Relaxed structures: P31c Si3N4(10-10) on R-3m TlBiS2(01-12)

3 cells of Si3N4(10-10) on 4 of TlBiS2(01-12), with [1-210] along [01-1-1]; the film is strained by −0.3% and −2.6% in the plane and +0.9% along its normal. The learned potential PET-MAD placed the film on the substrate, for up to three pairs of terminations. DFT then relaxed up to 6 Å on each side of the interface, with the rest of the substrate held and the rest of the film rigid, and the same atoms of each slab alone.

The interface (28 Bi, 144 N, 56 S, 108 Si and 28 Tl atoms), relaxed in r2SCAN+rVV10:
364
Lattice="0 7.7228 0 -16.402 0 0 0 0 57.6" pbc="T T F"
S -12.305 6.053 6.664
S -8.205 6.053 6.664
S -4.104 6.053 6.664
S -0.004 6.053 6.664
Tl -12.306 0.903 7.874
Tl -8.205 0.903 7.874
Tl -4.105 0.903 7.874
Tl -0.004 0.903 7.874
Bi -14.358 5.088 8.116
Bi -10.257 5.088 8.116
Bi -6.157 5.088 8.116
Bi -2.056 5.088 8.116
S -14.355 7.155 9.742
S -10.254 7.155 9.742
S -6.154 7.155 9.742
S -2.054 7.155 9.742
S -12.302 3.895 9.916
S -8.201 3.895 9.916
S -4.101 3.895 9.916
S 0 3.895 9.916
Tl -14.349 2.239 11.478
Tl -10.248 2.239 11.478
Tl -6.148 2.239 11.478
Tl -2.047 2.239 11.478
Bi -12.302 6.008 11.527
Bi -8.201 6.008 11.527
Bi -4.101 6.008 11.527
Bi 0 6.008 11.527
S -14.352 5.01 13.142
S -10.251 5.01 13.142
S -6.151 5.01 13.142
S -2.05 5.01 13.142
S -12.302 0.638 13.307
S -8.201 0.638 13.307
S -4.101 0.638 13.307
S 0 0.638 13.307
Tl -12.302 3.368 14.915
Tl -8.201 3.368 14.915
Tl -4.101 3.368 14.915
Tl 0 3.368 14.915
Bi -14.352 7.23 14.915
Bi -10.251 7.23 14.915
Bi -6.151 7.23 14.915
Bi -2.05 7.23 14.915
S -12.302 6.099 16.523
S -8.201 6.099 16.523
S -4.101 6.099 16.523
S 0 6.099 16.523
S -14.352 1.727 16.687
S -10.251 1.727 16.687
S -6.151 1.727 16.687
S -2.05 1.727 16.687
Bi -12.302 0.596 18.295
Bi -8.201 0.596 18.295
Bi -4.101 0.596 18.295
Bi 0 0.596 18.295
Tl -14.352 4.457 18.295
Tl -10.251 4.457 18.295
Tl -6.151 4.457 18.295
Tl -2.05 4.457 18.295
S -14.352 7.187 19.903
S -10.251 7.187 19.903
S -6.151 7.187 19.903
S -2.05 7.187 19.903
S -12.302 2.815 20.067
S -8.201 2.815 20.067
S -4.101 2.815 20.067
S 0 2.815 20.067
Bi -14.352 1.684 21.675
Bi -10.251 1.684 21.675
Bi -6.151 1.684 21.675
Bi -2.05 1.684 21.675
Tl -12.302 5.546 21.675
Tl -8.201 5.546 21.675
Tl -4.101 5.546 21.675
Tl 0 5.546 21.675
S -12.302 0.553 23.283
S -8.201 0.553 23.283
S -4.101 0.553 23.283
S 0 0.553 23.283
S -14.352 3.904 23.447
S -10.251 3.904 23.447
S -6.151 3.904 23.447
S -2.05 3.904 23.447
Bi -0.085 2.636 25.005
Bi -12.397 2.757 24.988
Bi -8.122 2.84 25.046
Tl -10.241 6.603 24.968
Bi -4.096 2.744 25.155
Tl -14.558 6.424 25.248
Tl -1.998 6.432 25.276
Tl -6.023 6.559 25.353
S -14.368 1.436 26.547
S -2.103 1.463 26.474
S -10.245 1.78 26.534
S -8.296 4.982 26.706
S -6.119 1.563 26.863
S -12.759 4.762 26.942
S -3.875 4.797 27.083
S -0.001 4.639 27.36
Bi -10.298 3.883 28.086
Bi -2.055 3.413 28.438
Bi -14.43 3.133 28.455
Tl -10.37 7.316 28.493
Bi -6.175 3.031 29.019
S -0.153 1.245 29.412
S -11.908 1.72 29.394
S -8.68 2.403 29.54
Tl -3.493 7.591 29.664
Tl -13.92 6.21 30.34
S -3.51 4.873 30.438
Tl -8.03 6.077 30.568
Si -0.598 1.389 31.449
Si -6.13 1.481 31.428
Si -11.699 1.472 31.486
Si -8.899 2.958 31.693
N -2.272 1.742 31.872
N -13.271 1.798 32.062
N -7.644 1.908 32.094
N -3.028 4.509 32.06
N -13.952 4.564 32.076
N -10.435 2.351 32.22
N -8.596 4.521 32.15
N -11.789 7.581 32.239
N -6.296 7.598 32.219
N -4.935 2.319 32.298
N -15.941 2.362 32.327
N -0.808 7.555 32.272
Si -3.345 2.904 32.424
N -9.086 7.218 32.422
Si -14.337 3.018 32.459
N -14.518 7.012 32.7
N -3.589 6.991 32.656
Si -2.325 0.326 32.913
Si -7.84 0.422 32.923
Si -13.272 0.356 32.992
Si -10.489 7.172 33.314
Si -16.042 7.183 33.44
Si -5.122 7.205 33.39
Si -14.321 5.384 33.517
Si -3.416 5.412 33.517
Si -8.932 4.864 33.794
Si -5.128 2.34 34.032
Si -10.525 2.355 33.989
Si -16.058 2.328 34.059
N -10.469 5.633 34.12
N -5.045 5.635 34.111
N -3.584 3.149 34.198
N -15.953 5.626 34.151
N -14.559 3.133 34.266
N -9.149 3.24 34.485
N -16.052 0.722 34.627
N -10.545 0.728 34.555
N -5.11 0.732 34.601
N -7.817 0.752 34.618
N -2.343 0.761 34.594
N -11.881 3.199 34.576
N -6.417 3.203 34.642
N -0.961 3.207 34.63
N -13.267 0.753 34.656
N -2.219 5.708 34.747
N -13.15 5.705 34.772
N -7.711 5.654 34.783
Si -13.282 2.397 35.146
Si -2.361 2.387 35.15
Si -11.669 4.843 35.073
Si -6.205 4.847 35.104
Si -0.735 4.846 35.093
Si -7.847 2.387 35.167
Si -13.293 7.148 35.715
Si -7.859 7.131 35.678
Si -2.37 7.164 35.691
Si -16.041 0.425 36.302
Si -10.573 0.441 36.253
Si -5.122 0.43 36.288
N -14.664 7.227 36.733
N -11.927 7.242 36.73
N -9.199 7.238 36.724
N -6.473 7.216 36.701
N -3.728 7.242 36.722
N -1.008 7.234 36.724
N -11.382 4.626 36.785
N -5.885 4.625 36.8
N -0.448 4.626 36.793
N -13.229 2.489 36.873
N -7.739 2.456 36.892
N -2.296 2.479 36.868
N -15.93 1.898 37.199
N -10.463 1.898 37.199
N -4.996 1.898 37.199
Si -11.697 3.061 37.475
Si -6.23 3.061 37.475
Si -0.762 3.061 37.475
Si -11.696 5.956 37.846
Si -6.229 5.956 37.846
Si -0.761 5.956 37.846
Si -14.429 2.094 38.039
Si -8.962 2.094 38.039
Si -3.494 2.094 38.039
Si -14.432 6.922 38.408
Si -8.964 6.922 38.408
Si -3.497 6.922 38.408
N -13.198 5.76 38.685
N -7.731 5.76 38.685
N -2.263 5.76 38.685
N -15.937 6.303 39.003
N -10.47 6.303 39.003
N -5.003 6.303 39.003
N -14.082 0.753 39.069
N -8.614 0.753 39.069
N -3.147 0.753 39.069
N -14.673 3.372 39.188
N -11.935 3.404 39.161
N -9.206 3.372 39.188
N -6.468 3.404 39.161
N -3.738 3.372 39.188
N -1.001 3.404 39.161
Si -13.321 4.312 39.619
Si -7.854 4.312 39.619
Si -2.386 4.312 39.619
Si -16.059 3.294 40.202
Si -10.592 3.294 40.202
Si -5.124 3.294 40.202
Si -16.058 6.23 40.729
Si -10.591 6.23 40.729
Si -5.124 6.23 40.729
Si -14.422 0.965 40.751
Si -8.954 0.965 40.751
Si -3.487 0.965 40.751
N -15.928 1.778 41.014
N -10.46 1.778 41.014
N -4.993 1.778 41.014
N -16.056 4.608 41.325
N -13.323 4.608 41.328
N -10.588 4.608 41.325
N -7.855 4.608 41.328
N -5.121 4.608 41.325
N -2.388 4.608 41.328
N -14.668 7.065 41.297
N -9.201 7.065 41.297
N -3.734 7.065 41.297
N -11.935 7.064 41.356
N -6.468 7.064 41.356
N -1 7.064 41.356
N -13.194 1.777 41.641
N -7.727 1.777 41.641
N -2.26 1.777 41.641
Si -11.688 0.965 41.901
Si -6.22 0.965 41.901
Si -0.753 0.965 41.901
Si -13.325 6.23 41.924
Si -7.858 6.23 41.924
Si -2.391 6.23 41.924
Si -13.325 3.294 42.45
Si -7.858 3.294 42.45
Si -2.39 3.294 42.45
Si -16.055 4.312 43.032
Si -10.588 4.312 43.032
Si -5.121 4.312 43.032
N -14.671 3.401 43.489
N -11.94 3.374 43.466
N -9.204 3.401 43.489
N -6.473 3.374 43.466
N -3.736 3.401 43.489
N -1.005 3.374 43.466
N -11.348 0.754 43.584
N -5.881 0.754 43.584
N -0.414 0.754 43.584
N -13.204 6.302 43.649
N -7.737 6.302 43.649
N -2.269 6.302 43.649
N -15.93 5.76 43.966
N -10.463 5.76 43.966
N -4.996 5.76 43.966
Si -11.697 6.922 44.242
Si -6.23 6.922 44.242
Si -0.762 6.922 44.242
Si -11.696 2.095 44.614
Si -6.229 2.095 44.614
Si -0.761 2.095 44.614
Si -14.429 5.955 44.807
Si -8.962 5.955 44.807
Si -3.494 5.955 44.807
Si -14.432 3.06 45.175
Si -8.964 3.06 45.175
Si -3.497 3.06 45.175
N -13.198 1.898 45.452
N -7.731 1.898 45.452
N -2.263 1.898 45.452
N -15.937 2.441 45.77
N -10.47 2.441 45.77
N -5.003 2.441 45.77
N -14.082 4.615 45.837
N -8.614 4.615 45.837
N -3.147 4.615 45.837
N -14.673 7.237 45.906
N -11.924 7.232 45.921
N -9.206 7.237 45.906
N -6.456 7.232 45.921
N -3.739 7.237 45.906
N -0.989 7.232 45.921
Si -13.311 0.423 46.342
Si -7.843 0.423 46.342
Si -2.376 0.423 46.342
Si -16.028 7.136 46.951
Si -10.561 7.136 46.951
Si -5.094 7.136 46.951
Si -16.009 2.353 47.488
Si -10.542 2.353 47.488
Si -5.075 2.353 47.488
Si -14.383 4.832 47.563
Si -8.915 4.832 47.563
Si -3.448 4.832 47.563
N -15.864 5.701 47.883
N -10.397 5.701 47.883
N -4.93 5.701 47.883
N -15.999 0.731 48.038
N -13.319 0.7 48.023
N -10.531 0.731 48.038
N -7.852 0.7 48.023
N -5.064 0.731 48.038
N -2.385 0.7 48.023
N -14.597 3.174 48.007
N -9.13 3.174 48.007
N -3.662 3.174 48.007
N -11.784 3.065 48.387
N -6.317 3.065 48.387
N -0.849 3.065 48.387
Si -13.271 2.314 48.548
Si -7.803 2.314 48.548
Si -2.336 2.314 48.548
N -13.185 5.585 48.517
N -7.718 5.585 48.517
N -2.251 5.585 48.517
Si -11.527 5.446 49.231
Si -6.059 5.446 49.231
Si -0.592 5.446 49.231
Si -13.318 7.141 49.192
Si -7.85 7.141 49.192
Si -2.383 7.141 49.192
Si -16.083 0.329 49.715
Si -10.615 0.329 49.715
Si -5.148 0.329 49.715
N -11.844 7.025 49.992
N -6.377 7.025 49.992
N -0.909 7.025 49.992
Si -11.512 3.09 50.202
Si -6.044 3.09 50.202
Si -0.577 3.09 50.202
N -14.513 7.586 50.341
N -9.045 7.586 50.341
N -3.578 7.586 50.341
N -13.137 2.386 50.352
N -7.67 2.386 50.352
N -2.202 2.386 50.352
N -11.027 4.574 50.545
N -5.56 4.574 50.545
N -0.093 4.574 50.545
N -16.004 1.782 50.712
N -10.536 1.782 50.712
N -5.069 1.782 50.712
Si -14.374 1.461 50.879
Si -8.906 1.461 50.879
Si -3.439 1.461 50.879

The strained slab of P31c Si3N4(10-10) alone (144 N and 108 Si atoms), relaxed in r2SCAN+rVV10:
252
Lattice="0 7.7228 0 -16.402 0 0 0 0 33.6" pbc="T T F"
Si -11.727 1.398 7.245
Si -6.26 1.398 7.246
Si -0.792 1.398 7.245
N -13.35 1.717 7.404
N -7.883 1.717 7.404
N -2.415 1.717 7.404
N -13.859 4.503 7.551
N -8.391 4.503 7.551
N -2.924 4.503 7.551
N -15.958 2.322 7.747
N -10.491 2.322 7.747
N -5.024 2.322 7.747
N -11.863 7.522 7.779
N -6.396 7.522 7.779
N -0.928 7.522 7.779
Si -14.34 3.018 7.909
Si -8.873 3.018 7.909
Si -3.405 3.018 7.909
N -14.662 6.953 8.118
N -9.195 6.953 8.118
N -3.727 6.953 8.118
Si -13.435 0.26 8.398
Si -7.967 0.26 8.398
Si -2.5 0.26 8.398
Si -14.346 5.372 8.873
Si -8.879 5.371 8.873
Si -3.412 5.371 8.873
Si -16.136 7.069 8.922
Si -10.669 7.069 8.922
Si -5.202 7.069 8.922
Si -16.096 2.235 9.558
Si -10.629 2.235 9.558
Si -5.162 2.235 9.558
N -15.999 5.51 9.594
N -10.531 5.51 9.594
N -5.064 5.51 9.594
N -14.602 2.987 9.717
N -9.135 2.987 9.717
N -3.668 2.987 9.717
N -16.134 0.623 10.099
N -10.666 0.623 10.099
N -5.199 0.623 10.099
N -13.347 0.658 10.081
N -7.879 0.658 10.081
N -2.412 0.658 10.081
N -11.947 3.098 10.107
N -6.48 3.098 10.107
N -1.013 3.098 10.107
N -13.206 5.635 10.209
N -7.739 5.635 10.209
N -2.271 5.636 10.209
Si -11.736 4.757 10.541
Si -6.268 4.757 10.541
Si -0.801 4.757 10.541
Si -13.36 2.281 10.63
Si -7.892 2.281 10.63
Si -2.425 2.281 10.63
Si -13.371 7.058 11.165
Si -7.904 7.058 11.165
Si -2.437 7.058 11.165
Si -16.12 0.338 11.78
Si -10.653 0.338 11.78
Si -5.185 0.338 11.78
N -14.732 7.149 12.203
N -9.264 7.149 12.203
N -3.797 7.149 12.203
N -12.017 7.156 12.215
N -6.55 7.156 12.215
N -1.083 7.156 12.215
N -11.459 4.542 12.26
N -5.991 4.542 12.26
N -0.524 4.542 12.26
N -13.298 2.385 12.351
N -7.831 2.385 12.351
N -2.364 2.385 12.351
N -16.004 1.814 12.675
N -10.537 1.814 12.675
N -5.07 1.814 12.675
Si -11.771 2.976 12.95
Si -6.304 2.976 12.95
Si -0.836 2.976 12.95
Si -11.77 5.872 13.322
Si -6.303 5.872 13.322
Si -0.835 5.872 13.322
Si -14.503 2.009 13.515
Si -9.036 2.009 13.515
Si -3.568 2.009 13.515
Si -14.506 6.837 13.884
Si -9.039 6.837 13.884
Si -3.571 6.837 13.884
N -13.272 5.675 14.161
N -7.805 5.675 14.161
N -2.337 5.675 14.161
N -14.156 0.668 14.545
N -8.688 0.668 14.545
N -3.221 0.668 14.545
N -16.011 6.218 14.479
N -10.544 6.218 14.479
N -5.077 6.218 14.479
N -12.009 3.319 14.636
N -6.542 3.319 14.636
N -1.075 3.319 14.636
N -14.747 3.287 14.664
N -9.28 3.287 14.664
N -3.812 3.287 14.664
Si -13.395 4.227 15.095
Si -7.928 4.227 15.095
Si -2.46 4.227 15.095
Si -16.133 3.209 15.678
Si -10.666 3.209 15.678
Si -5.198 3.209 15.678
Si -14.496 0.881 16.227
Si -9.028 0.881 16.227
Si -3.561 0.881 16.227
Si -16.132 6.146 16.205
Si -10.665 6.146 16.205
Si -5.198 6.146 16.205
N -16.002 1.694 16.489
N -10.534 1.694 16.489
N -5.067 1.694 16.489
N -16.13 4.523 16.8
N -13.397 4.523 16.803
N -10.662 4.523 16.8
N -7.929 4.523 16.803
N -5.195 4.523 16.8
N -2.462 4.523 16.803
N -14.742 6.98 16.772
N -12.009 6.979 16.832
N -9.275 6.98 16.772
N -6.542 6.979 16.832
N -3.808 6.98 16.772
N -1.074 6.979 16.832
N -13.268 1.693 17.116
N -7.801 1.693 17.116
N -2.334 1.693 17.116
Si -11.761 0.88 17.377
Si -6.294 0.88 17.377
Si -0.827 0.88 17.377
Si -13.399 6.146 17.399
Si -7.932 6.146 17.399
Si -2.465 6.146 17.399
Si -13.399 3.21 17.926
Si -7.932 3.21 17.926
Si -2.464 3.21 17.926
Si -16.129 4.227 18.508
Si -10.662 4.227 18.508
Si -5.195 4.227 18.508
N -12.014 3.289 18.942
N -6.547 3.289 18.942
N -1.079 3.289 18.942
N -14.745 3.316 18.965
N -9.278 3.316 18.965
N -3.811 3.316 18.965
N -11.422 0.67 19.06
N -5.955 0.67 19.06
N -0.488 0.67 19.06
N -13.278 6.218 19.125
N -7.811 6.218 19.125
N -2.343 6.218 19.125
N -16.004 5.675 19.442
N -10.537 5.675 19.442
N -5.07 5.675 19.442
Si -11.771 6.837 19.718
Si -6.304 6.837 19.718
Si -0.836 6.837 19.718
Si -11.77 2.01 20.089
Si -6.303 2.01 20.089
Si -0.835 2.01 20.089
Si -14.503 5.871 20.282
Si -9.036 5.871 20.282
Si -3.568 5.871 20.282
Si -14.506 2.976 20.651
Si -9.039 2.976 20.651
Si -3.571 2.976 20.651
N -13.272 1.813 20.928
N -7.805 1.813 20.928
N -2.337 1.813 20.928
N -16.011 2.357 21.246
N -10.544 2.357 21.246
N -5.077 2.357 21.246
N -14.156 4.53 21.312
N -8.688 4.53 21.312
N -3.221 4.53 21.312
N -11.998 7.147 21.397
N -6.53 7.147 21.397
N -1.063 7.147 21.397
N -14.747 7.153 21.382
N -9.28 7.153 21.382
N -3.812 7.153 21.382
Si -13.385 0.338 21.818
Si -7.917 0.338 21.818
Si -2.45 0.338 21.818
Si -16.102 7.052 22.427
Si -10.635 7.052 22.427
Si -5.168 7.052 22.427
Si -16.083 2.268 22.963
Si -10.616 2.268 22.963
Si -5.149 2.268 22.963
Si -14.457 4.747 23.038
Si -8.989 4.747 23.038
Si -3.522 4.747 23.038
N -15.938 5.617 23.359
N -10.471 5.617 23.359
N -5.004 5.617 23.359
N -16.073 0.646 23.514
N -13.393 0.615 23.499
N -10.605 0.646 23.514
N -7.926 0.615 23.499
N -5.138 0.646 23.514
N -2.459 0.615 23.499
N -14.671 3.089 23.482
N -9.204 3.089 23.482
N -3.736 3.089 23.482
N -11.858 2.98 23.863
N -6.391 2.98 23.863
N -0.923 2.98 23.863
Si -13.345 2.229 24.024
Si -7.877 2.229 24.024
Si -2.41 2.229 24.024
N -13.259 5.5 23.992
N -7.792 5.5 23.992
N -2.325 5.5 23.992
Si -11.601 5.361 24.707
Si -6.133 5.361 24.707
Si -0.666 5.361 24.707
Si -13.392 7.056 24.667
Si -7.924 7.056 24.667
Si -2.457 7.056 24.667
Si -16.157 0.244 25.191
Si -10.689 0.244 25.191
Si -5.222 0.244 25.191
N -11.918 6.941 25.468
N -6.451 6.941 25.468
N -0.983 6.941 25.468
Si -11.586 3.006 25.678
Si -6.118 3.006 25.678
Si -0.651 3.006 25.678
N -13.211 2.301 25.828
N -7.744 2.301 25.828
N -2.276 2.301 25.828
N -14.587 7.501 25.817
N -9.119 7.501 25.817
N -3.652 7.501 25.817
N -11.101 4.489 26.021
N -5.634 4.489 26.021
N -0.167 4.489 26.021
N -16.078 1.697 26.188
N -10.61 1.697 26.188
N -5.143 1.697 26.188
Si -14.448 1.376 26.355
Si -8.98 1.376 26.355
Si -3.513 1.376 26.355

The interface (28 Bi, 144 N, 56 S, 108 Si and 28 Tl atoms), relaxed in r2SCAN+rVV10:
364
Lattice="0 7.7228 0 -16.402 0 0 0 0 57.6" pbc="T T F"
S -12.305 6.053 6.569
S -8.205 6.053 6.569
S -4.104 6.053 6.569
S -0.004 6.053 6.569
Tl -12.306 0.903 7.779
Tl -8.205 0.903 7.779
Tl -4.105 0.903 7.779
Tl -0.004 0.903 7.779
Bi -14.358 5.088 8.021
Bi -10.257 5.088 8.021
Bi -6.157 5.088 8.021
Bi -2.056 5.088 8.021
S -14.355 7.155 9.648
S -10.254 7.155 9.648
S -6.154 7.155 9.648
S -2.054 7.155 9.648
S -12.302 3.895 9.821
S -8.201 3.895 9.821
S -4.101 3.895 9.821
S 0 3.895 9.821
Tl -14.349 2.239 11.383
Tl -10.248 2.239 11.383
Tl -6.148 2.239 11.383
Tl -2.047 2.239 11.383
Bi -12.302 6.008 11.433
Bi -8.201 6.008 11.433
Bi -4.101 6.008 11.433
Bi 0 6.008 11.433
S -14.352 5.01 13.048
S -10.251 5.01 13.048
S -6.151 5.01 13.048
S -2.05 5.01 13.048
S -12.302 0.638 13.212
S -8.201 0.638 13.212
S -4.101 0.638 13.212
S 0 0.638 13.212
Tl -12.302 3.368 14.82
Tl -8.201 3.368 14.82
Tl -4.101 3.368 14.82
Tl 0 3.368 14.82
Bi -14.352 7.23 14.82
Bi -10.251 7.23 14.82
Bi -6.151 7.23 14.82
Bi -2.05 7.23 14.82
S -12.302 6.099 16.428
S -8.201 6.099 16.428
S -4.101 6.099 16.428
S 0 6.099 16.428
S -14.352 1.727 16.592
S -10.251 1.727 16.592
S -6.151 1.727 16.592
S -2.05 1.727 16.592
Bi -12.302 0.596 18.2
Bi -8.201 0.596 18.2
Bi -4.101 0.596 18.2
Bi 0 0.596 18.2
Tl -14.352 4.457 18.2
Tl -10.251 4.457 18.2
Tl -6.151 4.457 18.2
Tl -2.05 4.457 18.2
S -14.352 7.187 19.808
S -10.251 7.187 19.808
S -6.151 7.187 19.808
S -2.05 7.187 19.808
S -12.302 2.815 19.973
S -8.201 2.815 19.973
S -4.101 2.815 19.973
S 0 2.815 19.973
Bi -14.352 1.684 21.58
Bi -10.251 1.684 21.58
Bi -6.151 1.684 21.58
Bi -2.05 1.684 21.58
Tl -12.302 5.546 21.58
Tl -8.201 5.546 21.58
Tl -4.101 5.546 21.58
Tl 0 5.546 21.58
S -12.302 0.553 23.188
S -8.201 0.553 23.188
S -4.101 0.553 23.188
S 0 0.553 23.188
S -14.352 3.904 23.353
S -10.251 3.904 23.353
S -6.151 3.904 23.353
S -2.05 3.904 23.353
Bi -16.377 2.785 24.868
Bi -4.073 2.858 24.929
Tl -2.054 6.756 24.907
Bi -12.235 2.743 25.039
Bi -8.252 2.785 25.032
Tl -14.219 6.638 24.96
Tl -6.214 6.593 24.988
Tl -10.216 6.611 25.127
S -0.034 5.03 26.357
S -10.255 1.562 26.592
S -14.39 1.69 26.634
S -4.024 5.02 26.637
S -6.014 1.797 26.674
S -2.026 1.982 26.704
S -12.366 4.873 26.914
S -8.158 4.854 26.875
Tl -3.875 0.036 28.015
Bi -14.456 3.873 28.203
Bi -1.69 4.127 28.246
Bi -5.915 3.854 28.333
Tl -16.33 7.551 28.264
Tl -7.512 7.418 28.65
Bi -10.143 3.538 28.701
Tl -12.425 7.665 28.806
S -7.853 2.548 29.647
S -0.898 2.008 29.78
S -13.168 2.586 29.994
N -14.755 7.648 30.268
N -5.15 0.294 30.377
N -4.72 2.995 30.442
N -16.152 5.061 30.421
S -3.15 5.794 30.447
N -9.274 7.664 30.405
N -10.654 5.169 30.489
N -10.481 2.468 30.785
N -16.159 2.272 31.009
N -6.265 5.308 31.004
Si -14.638 1.408 31.059
Si -9.144 1.493 31.066
Si -4.368 1.537 31.12
Si -15.192 6.267 31.134
Si -10.239 6.602 31.17
Si -5.141 6.594 31.224
Si -16.154 3.881 31.641
Si -10.622 3.913 31.657
Si -5.219 4 31.692
Si -7.596 4.883 32.282
Si -13.466 5.011 32.267
Si -2.49 5.022 32.347
N -3.496 1.405 32.619
N -9.115 4.068 32.586
N -14.132 1.323 32.725
N -8.627 1.361 32.717
N -14.758 3.931 32.695
N -1.119 4.039 32.676
N -11.985 4.072 32.681
N -6.486 3.68 32.806
N -3.861 4.12 32.806
N -15.801 6.814 32.798
N -10.418 6.899 32.849
N -4.95 6.845 32.918
N -7.665 6.359 33.194
N -2.21 6.476 33.209
N -13.162 6.363 33.341
Si -8.902 7.539 33.448
Si -3.49 7.574 33.448
Si -14.39 7.527 33.495
Si -8.921 2.744 33.745
Si -14.445 2.666 33.792
Si -3.556 2.751 33.806
Si -11.638 6.541 34.048
Si -0.657 6.556 33.962
Si -6.179 6.547 34.066
Si -11.717 3.671 34.347
Si -0.781 3.658 34.354
Si -6.223 3.588 34.474
N -15.949 2.494 34.649
N -10.443 2.52 34.582
N -4.962 2.499 34.767
N -2.275 2.995 34.948
N -13.204 3.017 34.963
N -7.751 3.001 34.997
N -0.429 5.204 35.031
N -9.147 0.17 35.12
N -3.669 0.182 35.122
N -11.3 5.194 35.06
N -5.89 5.18 35.056
N -11.866 0.109 35.184
N -6.415 0.093 35.195
N -0.932 0.088 35.154
N -14.622 0.191 35.155
Si -5.067 1.037 35.624
Si -16.024 1.065 35.599
Si -10.539 1.089 35.573
Si -13.272 0.032 36.178
Si -7.825 0.03 36.185
Si -2.324 0.026 36.163
Si -13.303 2.962 36.705
Si -7.836 2.962 36.705
Si -2.369 2.962 36.705
Si -11.667 5.42 36.726
Si -6.2 5.42 36.726
Si -0.732 5.42 36.726
N -13.173 6.233 36.989
N -7.706 6.233 36.989
N -2.238 6.233 36.989
N -16.035 1.339 37.303
N -13.301 1.339 37.3
N -10.568 1.339 37.303
N -7.833 1.339 37.3
N -5.101 1.339 37.303
N -2.366 1.339 37.3
N -14.647 3.795 37.331
N -11.913 3.796 37.272
N -9.18 3.795 37.331
N -6.446 3.796 37.272
N -3.713 3.795 37.331
N -0.979 3.796 37.272
N -15.907 6.232 37.616
N -10.44 6.232 37.616
N -4.972 6.232 37.616
Si -16.038 2.962 37.899
Si -10.571 2.962 37.899
Si -5.103 2.962 37.899
Si -14.4 5.419 37.877
Si -8.933 5.419 37.877
Si -3.465 5.419 37.877
Si -16.038 0.026 38.425
Si -10.57 0.026 38.425
Si -5.103 0.026 38.425
Si -13.3 1.044 39.008
Si -7.833 1.044 39.008
Si -2.366 1.044 39.008
N -14.653 0.105 39.441
N -9.185 0.105 39.441
N -3.718 0.105 39.441
N -11.916 0.132 39.464
N -6.449 0.132 39.464
N -0.982 0.132 39.464
N -15.916 3.034 39.625
N -10.449 3.034 39.625
N -4.982 3.034 39.625
N -14.061 5.209 39.559
N -8.593 5.209 39.559
N -3.126 5.209 39.559
N -13.175 2.492 39.941
N -7.708 2.492 39.941
N -2.241 2.492 39.941
Si -14.41 3.654 40.217
Si -8.942 3.654 40.217
Si -3.475 3.654 40.217
Si -14.409 6.55 40.589
Si -8.941 6.55 40.589
Si -3.474 6.55 40.589
Si -11.674 2.687 40.782
Si -6.207 2.687 40.782
Si -0.74 2.687 40.782
Si -11.677 7.515 41.151
Si -6.21 7.515 41.151
Si -0.742 7.515 41.151
N -15.911 6.353 41.428
N -10.443 6.353 41.428
N -4.976 6.353 41.428
N -13.182 6.896 41.745
N -7.715 6.896 41.745
N -2.248 6.896 41.745
N -11.327 1.346 41.812
N -5.859 1.346 41.812
N -0.392 1.346 41.812
N -14.648 3.997 41.903
N -11.918 3.965 41.93
N -9.181 3.997 41.903
N -6.451 3.965 41.93
N -3.713 3.997 41.903
N -0.983 3.965 41.93
Si -16.034 4.905 42.361
Si -10.566 4.905 42.361
Si -5.099 4.905 42.361
Si -13.304 3.887 42.944
Si -7.837 3.887 42.944
Si -2.369 3.887 42.944
Si -11.667 1.559 43.494
Si -6.2 1.559 43.494
Si -0.732 1.559 43.494
Si -13.303 6.824 43.472
Si -7.836 6.824 43.472
Si -2.369 6.824 43.472
N -13.173 2.371 43.756
N -7.706 2.371 43.756
N -2.238 2.371 43.756
N -11.913 7.658 44.039
N -6.446 7.658 44.039
N -0.979 7.658 44.039
N -16.035 5.201 44.07
N -13.301 5.201 44.067
N -10.568 5.201 44.07
N -7.833 5.201 44.067
N -5.101 5.201 44.07
N -2.366 5.201 44.067
N -14.647 7.657 44.099
N -9.18 7.657 44.099
N -3.713 7.657 44.099
N -15.907 2.37 44.383
N -10.44 2.37 44.383
N -4.972 2.37 44.383
Si -14.4 1.558 44.644
Si -8.933 1.558 44.644
Si -3.465 1.558 44.644
Si -16.038 6.824 44.666
Si -10.571 6.824 44.666
Si -5.103 6.824 44.666
Si -16.038 3.888 45.193
Si -10.57 3.888 45.193
Si -5.103 3.888 45.193
Si -13.248 4.929 45.781
Si -7.781 4.929 45.781
Si -2.313 4.929 45.781
N -14.621 3.981 46.163
N -9.154 3.981 46.163
N -3.686 3.981 46.163
N -14.081 1.326 46.309
N -8.613 1.326 46.309
N -3.146 1.326 46.309
N -11.882 3.999 46.259
N -6.414 3.999 46.259
N -0.947 3.999 46.259
N -15.931 6.859 46.404
N -10.464 6.859 46.404
N -4.996 6.859 46.404
N -13.093 6.378 46.697
N -7.626 6.378 46.697
N -2.158 6.378 46.697
Si -14.394 7.453 46.92
Si -8.927 7.453 46.92
Si -3.459 7.453 46.92
Si -14.411 2.7 47.275
Si -8.944 2.7 47.275
Si -3.476 2.7 47.275
Si -11.648 6.632 47.691
Si -6.181 6.632 47.691
Si -0.713 6.632 47.691
Si -11.672 3.661 47.947
Si -6.205 3.661 47.947
Si -0.738 3.661 47.947
N -15.868 2.523 48.194
N -10.401 2.523 48.194
N -4.933 2.523 48.194
N -13.209 3.036 48.426
N -7.741 3.036 48.426
N -2.274 3.036 48.426
N -14.643 7.594 48.569
N -9.175 7.594 48.569
N -3.708 7.594 48.569
N -11.505 5.212 48.738
N -6.037 5.212 48.738
N -0.57 5.212 48.738
N -11.851 0.267 48.886
N -6.384 0.267 48.886
N -0.916 0.267 48.886
Si -15.757 1.053 49.121
Si -10.29 1.053 49.121
Si -4.823 1.053 49.121
Si -13.412 0.019 49.791
Si -7.944 0.019 49.791
Si -2.477 0.019 49.791
Si -13.491 2.788 50.093
Si -8.023 2.788 50.093
Si -2.556 2.788 50.093
Si -12.328 5.205 50.295
Si -6.86 5.205 50.295
Si -1.393 5.205 50.295
N -14.437 1.433 50.397
N -8.969 1.433 50.397
N -3.502 1.433 50.397
N -13.176 6.478 50.814
N -7.709 6.478 50.814
N -2.242 6.478 50.814
N -12.488 3.691 50.981
N -7.021 3.691 50.981
N -1.554 3.691 50.981
